Relaxed structures from a DFT study of the 180° domain wall on (11-20) in wurtzite InN

They can include metastable forms and reference structures, such as a clean host or a free molecule. Learned potentials proposed many of the starting structures, and made any amorphous part.

The unit cell (InN), relaxed in r2SCAN+rVV10:
{"group": "P6_3mc", "cell": {"a": 3.608, "c": 5.608}, "sites": [["In", "2b", "1/3", "2/3", 0.0561], ["N", "2b", "1/3", "2/3", 0.4439]]}

The unit cell (InN), relaxed in LDA:
{"group": "P6_3mc", "cell": {"a": 3.574, "c": 5.569}, "sites": [["In", "2b", "1/3", "2/3", 0.0566], ["N", "2b", "1/3", "2/3", 0.4434]]}

The unit cell (InN), relaxed in HSE06:
{"group": "P6_3mc", "cell": {"a": 3.609, "c": 5.609}, "sites": [["In", "2b", "1/3", "2/3", 0.0563], ["N", "2b", "1/3", "2/3", 0.4437]]}

The unit cell (InN), relaxed in r2SCAN:
{"group": "P6_3mc", "cell": {"a": 3.618, "c": 5.629}, "sites": [["In", "2b", "1/3", "2/3", 0.0564], ["N", "2b", "1/3", "2/3", 0.4436]]}

The unit cell (InN), relaxed in PBEsol:
{"group": "P6_3mc", "cell": {"a": 3.608, "c": 5.62}, "sites": [["In", "2b", "1/3", "2/3", 0.0566], ["N", "2b", "1/3", "2/3", 0.4434]]}
